Relaxed crystal structures

NaGaBr2F2 (Cmcm), relaxed in r2SCAN:
{"group": "Cmcm", "cell": {"a": 9.882, "b": 7.299, "c": 7.347}, "sites": [["Na", "4c", 0, 0.1082, 0.25], ["Ga", "4c", 0, 0.6554, 0.25], ["Br", "8g", 0.1885, 0.469, 0.25], ["F", "8f", 0, 0.179, 0.5676]]}

NaYbLuF6 (P3), relaxed in r2SCAN:
{"group": "P3", "cell": {"a": 5.971, "c": 3.52}, "sites": [["Lu", "1b", "1/3", "2/3", 0.25], ["Yb", "1c", "2/3", "1/3", 0.7391], ["Na", "1a", 0, 0, 0.9498], ["F", "3d", 0.3774, 0.315, 0.2425], ["F", "3d", 0.5961, 0.6941, 0.7474]]}

Na2HfF6 (P-62m), relaxed in r2SCAN:
{"group": "P-62m", "cell": {"a": 5.817, "c": 3.405}, "sites": [["Na", "2c", "1/3", "2/3", 0], ["Hf", "1b", 0, 0, 0.5], ["F", "3f", 0.2403, 0, 0], ["F", "3g", 0.6444, 0, 0.5]]}

NaAgHfF6 (P-6), relaxed in r2SCAN:
{"group": "P-6", "cell": {"a": 6.01, "c": 3.411}, "sites": [["Na", "1a", 0, 0, 0], ["Ag", "1c", "1/3", "2/3", 0], ["Hf", "1f", "2/3", "1/3", 0.5], ["F", "3j", 0.436, 0.0987, 0], ["F", "3k", 0.0003, 0.6867, 0.5]]}

NaAuHfF6 (P-6), relaxed in r2SCAN:
{"group": "P-6", "cell": {"a": 6.1, "c": 3.413}, "sites": [["Na", "1a", 0, 0, 0], ["Au", "1c", "1/3", "2/3", 0], ["Hf", "1f", "2/3", "1/3", 0.5], ["F", "3j", 0.4483, 0.0938, 0], ["F", "3k", 0.9785, 0.6913, 0.5]]}

NaAuHfF6 (P-6), relaxed in r2SCAN:
{"group": "P-6", "cell": {"a": 6.13, "c": 3.33}, "sites": [["Na", "1a", 0, 0, 0], ["Au", "1d", "1/3", "2/3", 0.5], ["Hf", "1f", "2/3", "1/3", 0.5], ["F", "3j", 0.457, 0.0868, 0], ["F", "3k", 0.2966, 0.2685, 0.5]]}

NaAgHfF6 (P-6), relaxed in r2SCAN:
{"group": "P-6", "cell": {"a": 6.032, "c": 3.366}, "sites": [["Na", "1a", 0, 0, 0], ["Ag", "1d", "1/3", "2/3", 0.5], ["Hf", "1f", "2/3", "1/3", 0.5], ["F", "3j", 0.4574, 0.0772, 0], ["F", "3k", 0.2935, 0.2616, 0.5]]}
